Relaxed surfaces of PtMgZn2 (I4/mmm)

Miller indices refer to the conventional cell with roughly a = 3.9 Å, c = 8.0 Å. A slab's termination, or an adsorbate's site, needn't be the most stable one. Unless it was free, the lattice is the bulk crystal's, which may come from another functional.

A (112) slab (4 Mg, 4 Pt and 8 Zn atoms), relaxed in RPBE:
16
Lattice="4.9324 0 0 0 5.5446 0 0 0 21.1989" pbc="T T F"
Mg 4.914 2.772 6.886
Zn 2.471 1.32 7.072
Zn 2.471 4.225 7.072
Pt 0.007 0 7.351
Zn 0.895 1.44 9.425
Pt 3.418 2.772 9.435
Zn 0.895 4.105 9.425
Mg 3.322 0 9.498
Mg 1.868 2.772 11.701
Pt 1.772 0 11.764
Zn 4.295 1.332 11.774
Zn 4.295 4.212 11.774
Pt 0.251 2.772 13.848
Zn 2.719 1.452 14.127
Zn 2.719 4.092 14.127
Mg 0.276 0 14.313

A (112) slab with C added as an adsorbate (1 C, 8 Mg, 8 Pt and 16 Zn atoms), relaxed in RPBE with the first 16 atoms held:
33
Lattice="4.9324 5.5446 0 -4.9324 5.5446 0 0 0 21.1989" pbc="T T F"
Mg -0.019 2.772 5.636
Mg -0.019 8.317 5.636
Zn -2.461 4.225 5.822
Zn 2.471 4.225 5.822
Zn -2.461 6.864 5.822
Zn 2.471 6.864 5.822
Pt -4.925 5.545 6.101
Pt 0.007 5.545 6.101
Zn 0.895 1.44 8.175
Pt -1.515 2.772 8.185
Zn 0.895 4.105 8.175
Mg -1.61 5.545 8.248
Mg 3.322 5.545 8.248
Zn 0.895 6.985 8.175
Pt -1.515 8.317 8.185
Zn 0.895 9.649 8.175
Zn -0.706 1.281 10.442
Zn -0.706 4.264 10.442
Pt 1.715 5.538 10.389
Pt -3.218 5.551 10.389
Mg 1.893 8.317 10.523
Zn -0.686 6.909 10.564
Zn -0.686 9.725 10.564
Mg 1.803 2.772 10.698
Pt -0.352 2.772 12.55
Pt 0.245 8.317 12.654
Zn -2.415 4.223 12.964
Mg 0.334 5.362 13
Mg -4.598 5.728 13
Zn 2.517 6.867 12.964
C 1.461 2.772 13.207
Zn 2.969 4.194 13.182
Zn -1.964 6.895 13.182

A (112) slab with C added as an adsorbate (1 C, 8 Mg, 8 Pt and 16 Zn atoms), relaxed in RPBE with the first 16 atoms held:
33
Lattice="4.9324 5.5446 0 -4.9324 5.5446 0 0 0 21.1989" pbc="T T F"
Mg -0.019 2.772 5.636
Mg -0.019 8.317 5.636
Zn -2.461 4.225 5.822
Zn 2.471 4.225 5.822
Zn -2.461 6.864 5.822
Zn 2.471 6.864 5.822
Pt -4.925 5.545 6.101
Pt 0.007 5.545 6.101
Zn 0.895 1.44 8.175
Pt -1.515 2.772 8.185
Zn 0.895 4.105 8.175
Mg -1.61 5.545 8.248
Mg 3.322 5.545 8.248
Zn 0.895 6.985 8.175
Pt -1.515 8.317 8.185
Zn 0.895 9.649 8.175
Zn -0.635 1.378 10.468
Mg 1.867 2.767 10.476
Zn -0.633 4.216 10.514
Pt -3.226 5.545 10.47
Zn -0.633 6.873 10.514
Mg 1.867 8.322 10.476
Zn -0.635 9.711 10.468
Pt 1.82 5.545 10.573
Pt 0.197 2.78 12.598
C 2.664 5.545 12.609
Pt 0.197 8.309 12.598
Zn -2.26 4.296 12.844
Zn -2.26 6.793 12.844
Mg -4.91 5.545 12.936
Mg 0.401 5.545 13.036
Zn 2.668 3.663 13.203
Zn 2.668 7.426 13.203

A (112) slab (8 Mg, 8 Pt and 16 Zn atoms), relaxed in RPBE with the first 16 atoms held:
32
Lattice="4.9324 5.5446 0 -4.9324 5.5446 0 0 0 21.1989" pbc="T T F"
Mg -0.019 2.772 5.636
Mg -0.019 8.317 5.636
Zn -2.461 4.225 5.822
Zn 2.471 4.225 5.822
Zn -2.461 6.864 5.822
Zn 2.471 6.864 5.822
Pt -4.925 5.545 6.101
Pt 0.007 5.545 6.101
Zn 0.895 1.44 8.175
Pt -1.515 2.772 8.185
Zn 0.895 4.105 8.175
Mg -1.61 5.545 8.248
Mg 3.322 5.545 8.248
Zn 0.895 6.985 8.175
Pt -1.515 8.317 8.185
Zn 0.895 9.649 8.175
Mg 1.871 2.77 10.45
Mg 1.871 8.32 10.45
Zn -0.633 1.335 10.516
Zn -0.63 4.211 10.515
Pt -3.162 5.545 10.498
Pt 1.769 5.545 10.504
Zn -0.63 6.878 10.515
Zn -0.633 9.754 10.516
Pt 0.262 2.772 12.602
Pt 0.262 8.318 12.602
Zn -2.195 4.101 12.882
Zn 2.732 4.078 12.873
Zn -2.195 6.988 12.882
Zn 2.732 7.011 12.873
Mg -4.644 5.545 13.042
Mg 0.295 5.545 13.051

A (112) slab with O added as an adsorbate (8 Mg, 1 O, 8 Pt and 16 Zn atoms), relaxed in RPBE with the first 16 atoms held:
33
Lattice="4.9324 5.5446 0 -4.9324 5.5446 0 0 0 21.1989" pbc="T T F"
Mg -0.019 2.772 5.636
Mg -0.019 8.317 5.636
Zn -2.461 4.225 5.822
Zn 2.471 4.225 5.822
Zn -2.461 6.864 5.822
Zn 2.471 6.864 5.822
Pt -4.925 5.545 6.101
Pt 0.007 5.545 6.101
Zn 0.895 1.44 8.175
Pt -1.515 2.772 8.185
Zn 0.895 4.105 8.175
Mg -1.61 5.545 8.248
Mg 3.322 5.545 8.248
Zn 0.895 6.985 8.175
Pt -1.515 8.317 8.185
Zn 0.895 9.649 8.175
Pt 1.705 5.545 10.362
Zn -0.672 1.332 10.539
Mg 1.867 2.778 10.482
Zn -0.647 4.219 10.544
Pt -3.195 5.545 10.522
Zn -0.646 6.871 10.542
Mg 1.867 8.312 10.483
Zn -0.673 9.759 10.539
Pt 0.212 2.798 12.596
Pt 0.21 8.294 12.595
Zn -2.273 4.303 12.841
Zn -2.274 6.795 12.838
Mg 0.693 5.548 13.118
Zn 2.697 3.661 13.181
Mg 4.806 5.547 13.172
Zn 2.698 7.439 13.187
O 2.785 5.549 13.782
